Relaxed structures from a DFT study of gaseous tBuI; name: tert-butyl iodide

They can include metastable forms and fragments. An ion may have rearranged or come apart. Learned potentials proposed many of the starting structures.

The neutral form of the molecule with SMILES CC(C)(C)I (4 C, 9 H and 1 I atoms, singlet), relaxed in ωB97X-D3(BJ):
14
pbc="F F F"
C 0.877 1.163 0.122
C 0.005 -0.074 0.313
C -1.446 0.203 -0.071
C 0.563 -1.272 -0.452
I 0.037 -0.573 2.419
H 0.494 2.017 0.699
H 0.879 1.441 -0.947
H 1.916 0.974 0.431
H -1.492 0.462 -1.144
H -2.082 -0.678 0.098
H -1.859 1.045 0.504
H 0.559 -1.043 -1.532
H 1.597 -1.493 -0.151
H -0.047 -2.172 -0.288

The cation of the molecule with SMILES CC(C)(C)I (4 C, 9 H and 1 I atoms, charge +1, doublet), relaxed in ωB97X-D3(BJ):
14
pbc="F F F"
C 0.886 1.183 0.122
C -0.002 -0.037 0.211
C -1.465 0.213 -0.073
C 0.567 -1.288 -0.429
I 0.069 -0.66 2.445
H 0.494 2.031 0.701
H 0.892 1.483 -0.94
H 1.922 0.973 0.419
H -1.53 0.484 -1.142
H -2.085 -0.68 0.086
H -1.868 1.058 0.504
H 0.577 -1.097 -1.517
H 1.605 -1.488 -0.125
H -0.061 -2.176 -0.262

The anion of the molecule with SMILES CC(C)(C)I (4 C, 9 H and 1 I atoms, charge -1, doublet), relaxed in ωB97X-D3(BJ):
14
pbc="F F F"
C 0.275 0.288 -1.773
C 0.122 0.151 -0.289
C -1.13 0.654 0.357
C 0.938 -0.878 0.428
I -0.148 0.012 4.391
H -0.108 1.258 -2.137
H -0.291 -0.501 -2.318
H 1.329 0.193 -2.088
H -1.98 -0.042 0.179
H -1.016 0.735 1.451
H -1.434 1.635 -0.051
H 0.527 -1.9 0.266
H 1.982 -0.895 0.067
H 0.933 -0.709 1.518

The neutral form of the molecule with SMILES C[C](C)I (3 C, 6 H and 1 I atoms, doublet), relaxed in ωB97X-D3(BJ):
10
pbc="F F F"
C -1.248 -0.42 -0.085
C -0.006 0.344 -0.387
C 1.297 -0.012 0.239
I -0.238 2.297 -1.016
H -2.022 -0.25 -0.836
H -1.668 -0.133 0.89
H -1.026 -1.491 -0.044
H 1.412 -1.101 0.267
H 1.357 0.351 1.276
H 2.141 0.416 -0.305

The cation of the molecule with SMILES C[C](C)I (3 C, 6 H and 1 I atoms, charge +1, singlet), relaxed in ωB97X-D3(BJ):
10
pbc="F F F"
C -1.239 -0.356 0.016
C -0.027 0.395 -0.32
C 1.263 0.011 0.259
I -0.134 1.95 -1.563
H -2.044 -0.247 -0.707
H -1.582 0.077 0.972
H -1.005 -1.404 0.224
H 1.632 -0.807 -0.384
H 1.129 -0.424 1.253
H 2.007 0.804 0.251

The anion of the molecule with SMILES C[C](C)I (3 C, 6 H and 1 I atoms, charge -1, singlet), relaxed in ωB97X-D3(BJ):
10
pbc="F F F"
C -1.245 -0.122 0.032
C 0.123 -0.675 0.392
C 1.162 0.028 -0.464
I 0.499 0.176 2.474
H -1.313 0.986 -0.004
H -1.483 -0.492 -0.978
H -2.029 -0.483 0.705
H 1.077 1.136 -0.498
H 1.026 -0.335 -1.495
H 2.185 -0.219 -0.164
